Relaxed structures from a DFT study of these cases:
- MoO2Cl2 adsorbed on a full inhibitor layer of butylamine (bound by BuNH2 → C4H10N* + ½ H2; 5.6 per nm²) on bare TiN(100)
- the reaction [C4H10N]* + MoO2Cl2 → Cl* + [C4H10N]MoO2Cl* at a full inhibitor layer of butylamine (bound by BuNH2 → C4H10N* + ½ H2; 5.6 per nm²) on bare TiN(100)
- the reaction MoO2Cl2 → MoO2Cl* + Cl* at a full inhibitor layer of butylamine (bound by BuNH2 → C4H10N* + ½ H2; 5.6 per nm²) on bare TiN(100)
- the reaction MoO2Cl2 → MoO2Cl2* (between the inhibitors) at a full inhibitor layer of butylamine (bound by BuNH2 → C4H10N* + ½ H2; 5.6 per nm²) on bare TiN(100)
- MoO2Cl2 adsorbed on a full inhibitor layer of butylamine (bound by BuNH2 → C4H10N* + ½ H2; 5.6 per nm²), less one molecule per cell, on bare TiN(100)
- the reaction [C4H10N]* + MoO2Cl2 → Cl* + [C4H10N]MoO2Cl* at a full inhibitor layer of butylamine (bound by BuNH2 → C4H10N* + ½ H2; 5.6 per nm²), less one molecule per cell, on bare TiN(100)

They can include metastable forms and reference structures, such as a clean host or a free molecule. Learned potentials proposed many of the starting structures, and made any amorphous part.

A slab (C40Cl2H100MoN90O2Ti80), relaxed in r2SCAN+rVV10 with the first 80 atoms held:
315
Lattice="13.3585 0 0 0 13.3585 0 0 0 32.5" pbc="T T F"
N 0 0 6
N 6.679 0 6
Ti 4.676 0.668 6
Ti 11.355 0.668 6
N 2.672 1.336 6
N 9.351 1.336 6
Ti 0.668 2.004 6
Ti 7.347 2.004 6
N 5.343 2.672 6
N 12.023 2.672 6
Ti 3.34 3.34 6
Ti 10.019 3.34 6
N 1.336 4.008 6
N 8.015 4.008 6
Ti 6.011 4.676 6
Ti 12.691 4.676 6
N 4.008 5.343 6
N 10.687 5.343 6
Ti 2.004 6.011 6
Ti 8.683 6.011 6
N 0 6.679 6
N 6.679 6.679 6
Ti 4.676 7.347 6
Ti 11.355 7.347 6
N 2.672 8.015 6
N 9.351 8.015 6
Ti 0.668 8.683 6
Ti 7.347 8.683 6
N 5.343 9.351 6
N 12.023 9.351 6
Ti 3.34 10.019 6
Ti 10.019 10.019 6
N 1.336 10.687 6
N 8.015 10.687 6
Ti 6.011 11.355 6
Ti 12.691 11.355 6
N 4.008 12.023 6
N 10.687 12.023 6
Ti 2.004 12.691 6
Ti 8.683 12.691 6
Ti 0 0 8.112
Ti 6.679 0 8.112
N 4.676 0.668 8.112
N 11.355 0.668 8.112
Ti 2.672 1.336 8.112
Ti 9.351 1.336 8.112
N 0.668 2.004 8.112
N 7.347 2.004 8.112
Ti 5.343 2.672 8.112
Ti 12.023 2.672 8.112
N 3.34 3.34 8.112
N 10.019 3.34 8.112
Ti 1.336 4.008 8.112
Ti 8.015 4.008 8.112
N 6.011 4.676 8.112
N 12.691 4.676 8.112
Ti 4.008 5.343 8.112
Ti 10.687 5.343 8.112
N 2.004 6.011 8.112
N 8.683 6.011 8.112
Ti 0 6.679 8.112
Ti 6.679 6.679 8.112
N 4.676 7.347 8.112
N 11.355 7.347 8.112
Ti 2.672 8.015 8.112
Ti 9.351 8.015 8.112
N 0.668 8.683 8.112
N 7.347 8.683 8.112
Ti 5.343 9.351 8.112
Ti 12.023 9.351 8.112
N 3.34 10.019 8.112
N 10.019 10.019 8.112
Ti 1.336 10.687 8.112
Ti 8.015 10.687 8.112
N 6.011 11.355 8.112
N 12.691 11.355 8.112
Ti 4.008 12.023 8.112
Ti 10.687 12.023 8.112
N 2.004 12.691 8.112
N 8.683 12.691 8.112
N -0.001 0.001 10.236
Ti 4.675 0.668 10.233
Ti 11.353 0.668 10.233
N 9.35 1.336 10.237
Ti 0.668 2.004 10.233
Ti 7.346 2.004 10.233
N 5.343 2.672 10.237
Ti 3.339 3.341 10.233
Ti 10.017 3.34 10.233
N 1.335 4.008 10.237
Ti 6.011 4.676 10.234
Ti 12.69 4.677 10.233
N 10.686 5.344 10.237
Ti 2.004 6.011 10.234
Ti 8.682 6.012 10.234
N 6.678 6.68 10.237
Ti 4.675 7.348 10.233
Ti 11.353 7.348 10.233
N 2.671 8.016 10.237
Ti 0.667 8.684 10.233
Ti 7.347 8.683 10.234
N 12.022 9.352 10.237
Ti 3.339 10.019 10.234
Ti 10.018 10.02 10.234
N 8.014 10.687 10.237
Ti 6.01 11.355 10.233
Ti 12.689 11.355 10.233
N 4.007 12.023 10.237
Ti 2.003 12.691 10.232
Ti 8.682 12.691 10.234
N 6.679 0 10.251
N 2.672 1.336 10.25
N 12.022 2.672 10.251
N 8.015 4.008 10.251
N 4.008 5.344 10.251
N 0 6.68 10.251
N 9.35 8.015 10.251
N 5.343 9.351 10.251
N 1.335 10.687 10.251
N 10.686 12.023 10.251
Ti 13.356 -0.001 12.22
Ti 9.348 1.335 12.221
Ti 5.341 2.671 12.221
Ti 1.333 4.007 12.221
Ti 10.685 5.343 12.222
Ti 6.677 6.678 12.221
Ti 2.669 8.015 12.221
Ti 12.02 9.35 12.221
Ti 8.013 10.686 12.221
Ti 4.005 12.022 12.22
N 4.677 0.667 12.316
N 11.351 0.667 12.338
N 0.67 2.003 12.314
N 7.344 2.003 12.338
N 3.337 3.34 12.338
N 10.019 3.339 12.316
N 6.013 4.675 12.318
N 12.689 4.678 12.338
N 2.007 6.011 12.315
N 8.68 6.011 12.34
N 4.673 7.347 12.338
N 11.356 7.347 12.315
N 0.666 8.685 12.335
N 7.348 8.683 12.317
N 3.34 10.019 12.318
N 10.016 10.018 12.34
N 6.008 11.354 12.338
N 12.692 11.354 12.317
N 2.001 12.692 12.334
N 8.685 12.69 12.316
Ti 6.68 0.005 12.594
Ti 2.672 1.341 12.592
Ti 12.022 2.676 12.587
Ti 8.017 4.013 12.599
Ti 4.008 5.349 12.595
Ti 0.001 6.687 12.591
Ti 9.352 8.02 12.597
Ti 5.344 9.357 12.594
Ti 1.336 10.695 12.592
Ti 10.687 12.029 12.598
N 2.722 1.324 14.507
N 12.086 2.667 14.5
N 8.072 3.991 14.515
N 4.063 5.335 14.512
N 0.07 6.698 14.506
N 9.408 7.998 14.513
N 5.395 9.342 14.511
N 1.384 10.7 14.509
N 10.741 12.018 14.515
N 6.731 13.343 14.509
H 0.381 3.87 14.886
H 5.715 6.52 14.95
H 1.694 7.934 14.912
H 12.384 13.218 14.947
H 2.004 0.779 14.978
H 8.375 1.177 14.962
H 11.382 2.125 14.994
H 4.376 2.506 14.951
H 7.354 3.444 14.984
H 3.351 4.782 14.984
H 9.732 5.163 14.964
H 12.729 6.146 14.995
H 8.707 7.431 14.983
H 4.681 8.792 14.981
H 11.053 9.194 14.953
H 0.652 10.178 14.984
H 7.045 10.531 14.952
H 10.028 11.469 14.989
H 3.038 11.881 14.951
H 6.014 12.794 14.977
C 13.088 3.156 15.418
C 1.063 7.194 15.431
C 7.714 0.45 15.461
C 3.711 1.786 15.454
C 9.065 4.442 15.464
C 5.056 5.796 15.455
C 10.398 8.466 15.457
C 6.387 9.803 15.455
C 2.376 11.158 15.454
C 11.726 12.497 15.458
H 1.745 6.389 15.746
H 4.363 0.96 15.781
H 0.393 2.344 15.751
H 9.714 3.611 15.784
H 5.713 4.972 15.775
H 11.058 7.645 15.778
H 7.045 8.98 15.774
H 3.031 10.332 15.774
H 12.384 11.68 15.792
H 8.371 12.987 15.787
H 11.916 4.719 16.324
H 10.535 0.684 16.372
H 6.526 1.989 16.383
H 2.54 3.338 16.375
H 7.894 5.986 16.4
H 3.888 7.343 16.392
H 13.249 8.734 16.377
H 9.215 10.003 16.393
H 5.21 11.344 16.392
H 1.203 12.703 16.39
C 12.494 3.842 16.641
C 7.088 1.099 16.69
C 3.097 2.446 16.684
C 8.458 5.095 16.702
C 4.449 6.45 16.692
C 0.451 7.839 16.671
C 9.786 9.116 16.694
C 5.776 10.454 16.692
C 1.767 11.812 16.69
C 11.112 13.164 16.685
H 6.342 0.405 17.1
H 2.348 1.761 17.105
H 11.765 3.161 17.1
H 7.717 4.404 17.127
H 3.706 5.76 17.115
H 13.065 7.147 17.083
H 9.051 8.42 17.12
H 5.036 9.761 17.115
H 1.025 11.122 17.114
H 10.38 12.472 17.124
H 0.917 4.897 17.235
H 12.875 0.87 17.305
H 4.864 3.478 17.342
H 10.23 6.128 17.348
H 6.219 7.484 17.342
H 2.22 8.863 17.345
H 11.548 10.168 17.339
H 7.54 11.497 17.343
H 3.535 12.849 17.34
H 8.836 2.149 17.381
C 12.13 0.195 17.748
C 0.169 4.233 17.686
C 8.086 1.457 17.783
C 4.11 2.801 17.762
C 9.477 5.452 17.775
C 5.47 6.802 17.764
C 1.465 8.179 17.754
C 10.805 9.48 17.764
C 6.795 10.812 17.765
C 2.786 12.167 17.763
H 0.711 3.335 17.999
H 6.016 5.896 18.048
H 2.004 7.268 18.033
H 7.344 9.908 18.05
H 3.332 11.262 18.049
H 8.636 0.555 18.073
H 4.652 1.895 18.053
H 10.014 4.548 18.078
H 11.357 8.579 18.05
H 12.683 12.658 18.053
H 10.953 1.754 18.713
H 12.402 5.824 18.661
H 1.623 0.352 18.761
H 6.89 2.983 18.764
H 2.957 4.356 18.754
H 8.31 7.004 18.757
H 4.313 8.346 18.768
H 0.297 9.712 18.764
H 9.641 11.02 18.765
H 5.63 12.351 18.766
C 12.912 4.89 18.91
C 11.509 0.85 18.973
C 7.437 2.07 19.016
C 3.487 3.432 19
C 8.856 6.09 19.01
C 4.851 7.425 19.008
C 0.838 8.791 19
C 10.184 10.103 19.007
C 6.173 11.434 19.008
C 2.165 12.794 19.004
H 12.166 4.225 19.349
H 10.806 0.172 19.466
H 6.721 1.376 19.467
H 2.765 2.757 19.466
H 8.155 5.403 19.489
H 4.138 6.742 19.475
H 0.126 8.102 19.461
H 9.476 9.415 19.477
H 5.463 10.747 19.476
H 1.455 12.11 19.475
H 12.265 1.133 19.708
H 4.247 3.671 19.747
H 0.302 5.107 19.675
H 9.619 6.344 19.748
H 1.596 9.033 19.748
H 10.945 10.352 19.749
H 2.926 13.044 19.747
H 8.183 2.327 19.767
H 5.614 7.667 19.751
H 6.933 11.683 19.75
O 10.082 3.508 20.712
O 12.584 2.925 21.79
Mo 11.149 3.795 22
Cl 11.591 6.029 22.135
Cl 10.17 3.21 23.961

A slab (C40Cl2H100MoN90O2Ti80), relaxed in r2SCAN+rVV10 with the first 80 atoms held:
315
Lattice="13.3585 0 0 0 13.3585 0 0 0 32.5" pbc="T T F"
N 0 0 6
N 6.679 0 6
Ti 4.676 0.668 6
Ti 11.355 0.668 6
N 2.672 1.336 6
N 9.351 1.336 6
Ti 0.668 2.004 6
Ti 7.347 2.004 6
N 5.343 2.672 6
N 12.023 2.672 6
Ti 3.34 3.34 6
Ti 10.019 3.34 6
N 1.336 4.008 6
N 8.015 4.008 6
Ti 6.011 4.676 6
Ti 12.691 4.676 6
N 4.008 5.343 6
N 10.687 5.343 6
Ti 2.004 6.011 6
Ti 8.683 6.011 6
N 0 6.679 6
N 6.679 6.679 6
Ti 4.676 7.347 6
Ti 11.355 7.347 6
N 2.672 8.015 6
N 9.351 8.015 6
Ti 0.668 8.683 6
Ti 7.347 8.683 6
N 5.343 9.351 6
N 12.023 9.351 6
Ti 3.34 10.019 6
Ti 10.019 10.019 6
N 1.336 10.687 6
N 8.015 10.687 6
Ti 6.011 11.355 6
Ti 12.691 11.355 6
N 4.008 12.023 6
N 10.687 12.023 6
Ti 2.004 12.691 6
Ti 8.683 12.691 6
Ti 0 0 8.112
Ti 6.679 0 8.112
N 4.676 0.668 8.112
N 11.355 0.668 8.112
Ti 2.672 1.336 8.112
Ti 9.351 1.336 8.112
N 0.668 2.004 8.112
N 7.347 2.004 8.112
Ti 5.343 2.672 8.112
Ti 12.023 2.672 8.112
N 3.34 3.34 8.112
N 10.019 3.34 8.112
Ti 1.336 4.008 8.112
Ti 8.015 4.008 8.112
N 6.011 4.676 8.112
N 12.691 4.676 8.112
Ti 4.008 5.343 8.112
Ti 10.687 5.343 8.112
N 2.004 6.011 8.112
N 8.683 6.011 8.112
Ti 0 6.679 8.112
Ti 6.679 6.679 8.112
N 4.676 7.347 8.112
N 11.355 7.347 8.112
Ti 2.672 8.015 8.112
Ti 9.351 8.015 8.112
N 0.668 8.683 8.112
N 7.347 8.683 8.112
Ti 5.343 9.351 8.112
Ti 12.023 9.351 8.112
N 3.34 10.019 8.112
N 10.019 10.019 8.112
Ti 1.336 10.687 8.112
Ti 8.015 10.687 8.112
N 6.011 11.355 8.112
N 12.691 11.355 8.112
Ti 4.008 12.023 8.112
Ti 10.687 12.023 8.112
N 2.004 12.691 8.112
N 8.683 12.691 8.112
N 13.355 0 10.234
Ti 4.666 0.693 10.233
Ti 11.349 0.674 10.214
N 2.669 1.339 10.244
N 9.346 1.335 10.248
Ti 0.674 2.005 10.223
N 12.027 2.677 10.241
Ti 10.018 3.321 10.227
Ti 3.35 3.351 10.211
N 1.336 4.009 10.239
Ti 6.005 4.649 10.218
Ti 12.684 4.679 10.236
N 4.008 5.347 10.235
N 10.686 5.339 10.238
Ti 2.002 6.016 10.222
Ti 8.691 6.02 10.23
N -0.001 6.677 10.243
N 6.68 6.673 10.233
Ti 4.675 7.344 10.217
Ti 11.358 7.352 10.23
N 2.672 8.015 10.234
N 9.35 8.017 10.243
Ti 0.667 8.675 10.234
Ti 7.343 8.688 10.226
N 5.341 9.35 10.248
N 12.025 9.352 10.241
Ti 3.333 10.015 10.232
Ti 10.018 10.013 10.235
N 8.018 10.692 10.243
Ti 6.012 11.35 10.242
Ti 12.688 11.353 10.238
N 4.009 12.026 10.238
N 10.691 12.019 10.25
Ti 2 12.684 10.226
Ti 8.699 12.699 10.235
Ti 7.343 1.999 10.26
N 5.345 2.668 10.255
N 8.018 4.01 10.252
N 1.332 10.681 10.251
N 6.676 13.352 10.265
Ti 0 0.001 12.215
Ti 1.347 4.025 12.217
Ti 10.68 5.356 12.225
Ti 6.691 6.681 12.204
Ti 2.668 8.008 12.219
Ti 12.027 9.338 12.23
Ti 8.009 10.673 12.234
Ti 4.002 12.015 12.213
N 4.632 0.65 12.341
N 11.371 0.681 12.292
N 0.674 2.011 12.306
N 7.345 1.996 12.33
N 3.331 3.382 12.332
N 10.021 3.363 12.299
N 6.027 4.693 12.283
N 2.004 6.016 12.274
N 8.683 6.027 12.32
N 4.68 7.336 12.303
N 11.356 7.35 12.306
N 7.339 8.675 12.332
N 10.025 10.003 12.33
N 6.005 11.346 12.325
N 2.003 12.679 12.275
N 8.688 12.661 12.338
Ti 9.419 1.319 12.377
Ti 5.262 2.702 12.417
N 12.691 4.674 12.358
N 0.667 8.655 12.351
N 3.337 10.017 12.363
N 12.695 11.353 12.371
Ti 6.696 0.01 12.508
Ti 8.006 3.985 12.49
Ti 2.633 1.32 12.596
Ti 12.046 2.67 12.615
Ti 4.016 5.381 12.602
Ti 0.01 6.677 12.612
Ti 9.353 8.02 12.597
Ti 5.344 9.337 12.6
Ti 1.345 10.686 12.609
Ti 10.696 12.002 12.636
O 9.062 1.444 14.196
O 5.643 2.582 14.197
N 2.337 1.301 14.477
N 11.978 2.547 14.516
N 4.004 5.6 14.49
N 0.078 6.542 14.506
N 9.433 7.985 14.493
N 5.381 9.253 14.506
N 1.392 10.804 14.513
N 10.751 12.195 14.526
N 7.986 4.122 14.569
N 6.593 13.331 14.606
Mo 7.364 2.027 14.709
H 5.604 0.084 14.833
H 1.398 1.567 14.764
H 11.178 1.989 14.825
H 9.661 5.398 14.842
H 13.039 5.669 14.84
H 4.225 6.538 14.82
H 10.056 12.896 14.796
H 7.15 4.632 14.863
H 0.706 11.467 14.864
H 8.731 7.425 14.97
H 11.008 9.243 15.006
H 4.806 9.957 14.959
H 6.965 11.29 15.038
H 6.279 7.487 15.193
H 0.248 3.484 15.443
H 3.798 3.74 15.413
C 9.13 4.578 15.366
H 1.808 7.3 15.434
C 10.479 8.368 15.416
H 9.829 3.744 15.456
H 2.372 4.782 15.541
H 11.23 7.566 15.505
C 6.166 8.544 15.499
H 2.632 9.418 15.466
H 3.257 11.063 15.468
H 12.208 11.082 15.53
C 7.133 12.283 15.488
H 12.543 12.82 15.454
H 3.314 13.116 15.527
C 3.122 0.842 15.61
H 4.096 1.347 15.616
C 12.54 3.278 15.633
C 3.477 4.775 15.566
C 0.716 7.258 15.595
H 0.369 8.301 15.611
H 7.187 8.951 15.554
C 2.327 10.468 15.563
C 11.734 12.07 15.589
H 8.211 12.429 15.576
H 12.05 4.263 15.736
C 8.691 5.04 16.745
H 8.123 5.978 16.654
H 9.304 9.609 16.716
Cl 8.778 1.588 16.817
Cl 6.034 2.628 16.804
H 4.5 8.215 16.804
C 9.926 8.709 16.792
H 5.466 11.968 16.818
H 1.439 0.617 16.919
C 2.415 1.123 16.925
H 12.86 1.574 16.901
H 5.055 5.242 16.912
C 3.96 5.266 16.921
H 0.838 5.563 16.892
C 0.429 6.578 16.926
C 5.515 8.622 16.87
C 1.747 10.724 16.946
C 6.493 12.362 16.869
H 10.551 13.234 16.92
H 2.202 2.198 16.97
C 12.367 2.549 16.96
H 3.654 6.313 17.049
H 12.701 6.462 17.017
H 0.805 10.169 17.035
H 1.481 11.786 17.021
C 11.108 12.292 16.959
H 6.408 0.061 17.134
H 11.298 2.344 17.094
H 7.999 4.292 17.142
H 9.259 7.896 17.103
H 5.399 9.684 17.12
H 10.36 11.512 17.132
H 10.549 5.964 17.344
H 11.71 9.656 17.515
C 9.844 5.211 17.717
H 10.386 4.263 17.757
H 6.3 6.851 17.809
H 7.347 10.584 17.773
H 3.768 3.405 17.936
C 10.998 8.895 17.851
H 12.873 13.068 17.917
C 6.273 7.93 17.992
H 11.569 7.968 17.951
H 7.313 8.272 17.992
H 2.943 9.296 18.01
H 3.616 10.905 17.989
C 7.274 11.66 17.969
H 8.296 12.054 17.961
H 4.185 1.181 18.139
C 12.9 3.345 18.144
H 0.634 3.376 18.099
C 3.459 4.44 18.093
H 12.564 4.381 18.055
H 2.364 4.45 18.104
H 2.053 7.348 18.103
H 0.605 8.334 18.143
C 2.676 10.351 18.09
C 12.072 12.352 18.137
H 3.386 12.984 18.12
C 3.2 0.704 18.159
C 0.96 7.299 18.153
H 12.568 11.389 18.292
C 9.369 5.575 19.116
H 8.767 6.488 19.105
H 9.766 10.152 19.114
C 10.414 9.277 19.204
H 10.861 0.381 19.274
C 6.652 11.912 19.336
C 2.468 1.055 19.447
C 3.989 4.925 19.433
H 5.082 4.929 19.435
H 4.595 7.926 19.365
C 5.65 8.209 19.353
H 5.608 11.585 19.364
C 11.353 12.775 19.413
H 1.478 0.591 19.477
H 2.321 2.135 19.53
C 12.458 2.802 19.493
H 8.744 4.775 19.522
H 0.921 5.613 19.523
C 0.542 6.635 19.458
H 12.81 6.588 19.541
C 2.066 10.622 19.458
H 12.804 1.778 19.643
H 11.367 2.797 19.571
H 9.81 8.462 19.609
H 5.71 9.272 19.595
H 1.15 10.042 19.601
H 1.808 11.677 19.572
H 6.667 12.98 19.563
H 3.648 5.939 19.654
H 10.582 12.054 19.686
H 10.205 5.73 19.803
H 11.194 9.509 19.933
H 6.151 7.652 20.147
H 7.188 11.388 20.131
H 3.02 0.723 20.328
H 12.851 3.409 20.312
H 3.658 4.28 20.25
H 0.919 7.186 20.322
H 2.757 10.357 20.261
H 12.042 12.86 20.257

A slab (C40Cl2H100MoN90O2Ti80), relaxed in r2SCAN+rVV10 with the first 80 atoms held:
315
Lattice="13.3585 0 0 0 13.3585 0 0 0 32.5" pbc="T T F"
N 0 0 6
N 6.679 0 6
Ti 4.676 0.668 6
Ti 11.355 0.668 6
N 2.672 1.336 6
N 9.351 1.336 6
Ti 0.668 2.004 6
Ti 7.347 2.004 6
N 5.343 2.672 6
N 12.023 2.672 6
Ti 3.34 3.34 6
Ti 10.019 3.34 6
N 1.336 4.008 6
N 8.015 4.008 6
Ti 6.011 4.676 6
Ti 12.691 4.676 6
N 4.008 5.343 6
N 10.687 5.343 6
Ti 2.004 6.011 6
Ti 8.683 6.011 6
N 0 6.679 6
N 6.679 6.679 6
Ti 4.676 7.347 6
Ti 11.355 7.347 6
N 2.672 8.015 6
N 9.351 8.015 6
Ti 0.668 8.683 6
Ti 7.347 8.683 6
N 5.343 9.351 6
N 12.023 9.351 6
Ti 3.34 10.019 6
Ti 10.019 10.019 6
N 1.336 10.687 6
N 8.015 10.687 6
Ti 6.011 11.355 6
Ti 12.691 11.355 6
N 4.008 12.023 6
N 10.687 12.023 6
Ti 2.004 12.691 6
Ti 8.683 12.691 6
Ti 0 0 8.112
Ti 6.679 0 8.112
N 4.676 0.668 8.112
N 11.355 0.668 8.112
Ti 2.672 1.336 8.112
Ti 9.351 1.336 8.112
N 0.668 2.004 8.112
N 7.347 2.004 8.112
Ti 5.343 2.672 8.112
Ti 12.023 2.672 8.112
N 3.34 3.34 8.112
N 10.019 3.34 8.112
Ti 1.336 4.008 8.112
Ti 8.015 4.008 8.112
N 6.011 4.676 8.112
N 12.691 4.676 8.112
Ti 4.008 5.343 8.112
Ti 10.687 5.343 8.112
N 2.004 6.011 8.112
N 8.683 6.011 8.112
Ti 0 6.679 8.112
Ti 6.679 6.679 8.112
N 4.676 7.347 8.112
N 11.355 7.347 8.112
Ti 2.672 8.015 8.112
Ti 9.351 8.015 8.112
N 0.668 8.683 8.112
N 7.347 8.683 8.112
Ti 5.343 9.351 8.112
Ti 12.023 9.351 8.112
N 3.34 10.019 8.112
N 10.019 10.019 8.112
Ti 1.336 10.687 8.112
Ti 8.015 10.687 8.112
N 6.011 11.355 8.112
N 12.691 11.355 8.112
Ti 4.008 12.023 8.112
Ti 10.687 12.023 8.112
N 2.004 12.691 8.112
N 8.683 12.691 8.112
Ti 4.669 0.682 10.222
Ti 11.351 0.672 10.202
N 2.67 1.34 10.246
N 9.339 1.333 10.242
Ti 0.665 1.998 10.225
Ti 7.336 2.01 10.246
Ti 3.361 3.348 10.211
Ti 10.021 3.324 10.231
N 1.343 4.013 10.228
Ti 6.009 4.653 10.223
Ti 12.681 4.685 10.231
N 4.011 5.348 10.238
Ti 2.006 6.035 10.216
Ti 8.71 6.005 10.25
N 0.001 6.687 10.242
N 6.689 6.67 10.238
Ti 4.68 7.346 10.221
N 2.674 8.024 10.237
Ti 0.665 8.685 10.24
Ti 7.355 8.678 10.234
N 12.027 9.354 10.245
Ti 3.327 10.019 10.232
Ti 10.025 10.005 10.229
N 8.019 10.683 10.233
Ti 6.01 11.333 10.227
N 4 12.025 10.235
N 10.689 12.015 10.24
Ti 1.976 12.699 10.24
Ti 8.691 12.692 10.218
N 6.675 13.347 10.246
N 13.348 0.016 10.28
N 5.344 2.667 10.259
N 12.027 2.674 10.268
N 8.017 4.01 10.253
N 10.691 5.33 10.26
Ti 11.354 7.331 10.252
N 9.356 8.006 10.253
N 5.344 9.345 10.252
N 1.33 10.694 10.262
Ti 12.701 11.384 10.256
N 11.288 0.667 12.201
Ti 1.354 4.035 12.194
Ti 6.702 6.685 12.215
Ti 2.673 8.027 12.221
Ti 12.034 9.342 12.232
Ti 8.009 10.664 12.22
Ti 4.01 12.008 12.206
N 4.663 0.634 12.292
N 7.347 2 12.321
N 0.713 2.075 12.274
N 10.003 3.309 12.254
N 3.337 3.377 12.341
N 6.017 4.678 12.276
N 12.738 4.673 12.258
Ti 10.713 5.291 12.311
N 2.013 6.033 12.285
N 8.695 5.999 12.337
N 4.685 7.335 12.308
N 10.032 10.014 12.289
N 6.005 11.337 12.302
N 1.99 12.714 12.325
N 8.672 12.661 12.307
Ti 13.311 0.105 12.398
Ti 9.406 1.32 12.354
Ti 5.258 2.685 12.397
N 11.356 7.341 12.366
N 0.673 8.678 12.353
N 7.354 8.673 12.38
N 3.33 10.029 12.36
N 12.681 11.372 12.378
Ti 6.694 13.342 12.435
Ti 7.991 4.004 12.524
Ti 2.668 1.303 12.577
Ti 4.032 5.385 12.577
Ti 0.036 6.675 12.634
Ti 9.378 8.006 12.619
Ti 5.338 9.34 12.589
Ti 1.33 10.715 12.636
Ti 10.669 11.986 12.564
Ti 12.035 2.633 12.677
N 12.557 1.226 14.178
O 9.079 1.424 14.288
O 5.601 2.479 14.26
H 11.695 0.754 14.445
N 2.766 1.292 14.48
N 4.081 5.536 14.488
N 0.071 6.48 14.505
N 9.422 8.14 14.52
N 5.215 9.298 14.509
N 10.603 12.117 14.467
N 6.639 13.268 14.499
Mo 7.365 1.987 14.565
Cl 11.293 4.079 14.648
N 7.678 4.166 14.591
H 6.678 4.371 14.614
N 1.318 10.832 14.552
H 12.671 5.826 14.721
H 5.656 13.355 14.74
H 7.437 11.331 14.843
H 9.922 12.82 14.75
H 2.493 2.194 14.862
H 4.229 6.458 14.89
H 8.576 8.519 14.935
H 4.506 9.916 14.892
H 0.716 11.597 14.85
H 3.865 3.573 15.09
H 9.311 5.355 15.141
H 3.607 12.864 15.126
H 6.301 7.663 15.215
H 0.13 2.778 15.277
H 7.758 6.125 15.261
H 11.358 8.402 15.313
C 13.218 1.717 15.391
C 7.238 12.271 15.393
C 3.422 0.521 15.51
H 0.791 1.181 15.526
C 3.652 4.57 15.48
C 8.289 5.186 15.466
H 1.859 6.837 15.53
H 10.699 6.799 15.51
C 10.421 7.863 15.533
H 2.358 9.278 15.468
H 11.582 10.575 15.488
H 2.562 4.635 15.643
C 5.938 8.639 15.573
C 11.349 11.641 15.61
H 4.399 0.973 15.743
C 0.774 6.822 15.719
C 2.027 10.299 15.693
H 12.326 12.153 15.676
H 8.204 12.644 15.734
H 6.841 9.211 15.856
H 2.946 10.88 15.901
H 0.505 7.84 16.039
H 5.544 11.309 16.322
H 11.312 1.787 16.396
C 12.354 1.543 16.632
H 5.443 4.705 16.636
H 0.77 4.844 16.579
H 4.215 7.836 16.584
C 6.36 11.985 16.605
H 1.735 13.186 16.677
C 2.633 0.44 16.816
C 4.362 4.718 16.815
C 5.097 8.443 16.828
H 0.276 9.717 16.801
H 12.377 0.486 16.915
Cl 7.246 1.811 16.939
C 0.449 5.855 16.853
C 9.941 8.219 16.933
H 9.657 11.306 16.867
C 10.589 11.874 16.908
H 5.905 12.929 16.904
C 8.278 4.941 16.975
H 12.717 5.801 16.953
H 9.819 9.305 17.01
C 1.186 10.306 16.966
H 10.294 12.931 16.956
H 2.28 1.449 17.053
H 9.567 3.214 17.108
H 8.943 7.787 17.077
H 4.705 9.419 17.137
H 0.845 11.331 17.155
H 4.322 2.656 17.348
H 7.369 4.411 17.266
H 10.397 4.745 17.252
H 4.125 5.694 17.253
C 9.487 4.212 17.546
H 8.229 5.921 17.464
H 7.596 10.482 17.554
H 12.483 3.412 17.675
H 6.217 6.823 17.687
H 0.553 2.414 17.842
C 12.816 2.381 17.818
C 4.001 3.606 17.787
C 7.126 11.441 17.802
H 3.76 12.257 17.81
H 2.909 3.558 17.892
H 10.968 6.633 17.94
H 11.867 8.134 17.89
C 10.863 7.717 18.035
C 5.857 7.812 17.987
H 2.302 8.782 17.989
H 7.94 12.138 18.02
C 3.426 13.28 18.004
H 4.336 0.52 18.123
H 2.149 6.304 18.09
H 11.635 10.452 18.14
C 1.057 6.264 18.185
H 6.749 8.413 18.202
C 1.929 9.79 18.191
C 11.357 11.511 18.169
H 12.301 12.066 18.193
H 0.734 7.282 18.419
H 2.817 10.408 18.365
H 5.388 10.667 18.858
C 6.263 11.294 19.047
H 11.215 1.72 19.115
C 12.301 1.836 19.142
H 5.733 3.823 19.065
C 9.395 4.123 19.062
H 4.114 7.093 19.065
C 4.645 3.771 19.155
H 1.043 4.331 19.181
C 5.012 7.688 19.248
H 1.676 12.77 19.176
C 0.676 5.347 19.34
H 0.169 9.176 19.312
C 2.608 13.33 19.286
H 12.732 0.853 19.351
H 8.557 3.486 19.36
H 12.948 5.29 19.449
C 10.353 8.047 19.431
C 1.07 9.78 19.449
C 10.565 11.81 19.435
H 5.903 12.269 19.381
H 2.341 1.002 19.536
H 10.302 3.713 19.507
H 9.23 5.113 19.5
H 9.63 11.247 19.457
H 10.308 12.87 19.49
H 4.303 4.686 19.645
H 9.355 7.628 19.584
H 4.686 8.668 19.604
H 10.286 9.125 19.587
H 0.743 10.788 19.712
H 4.407 2.932 19.812
H 6.821 10.842 19.87
H 12.547 2.494 19.979
H 5.569 7.206 20.054
H 3.153 12.909 20.134
H 11.006 7.637 20.204
H 1.089 5.708 20.284
H 1.617 9.372 20.301
H 11.131 11.554 20.334
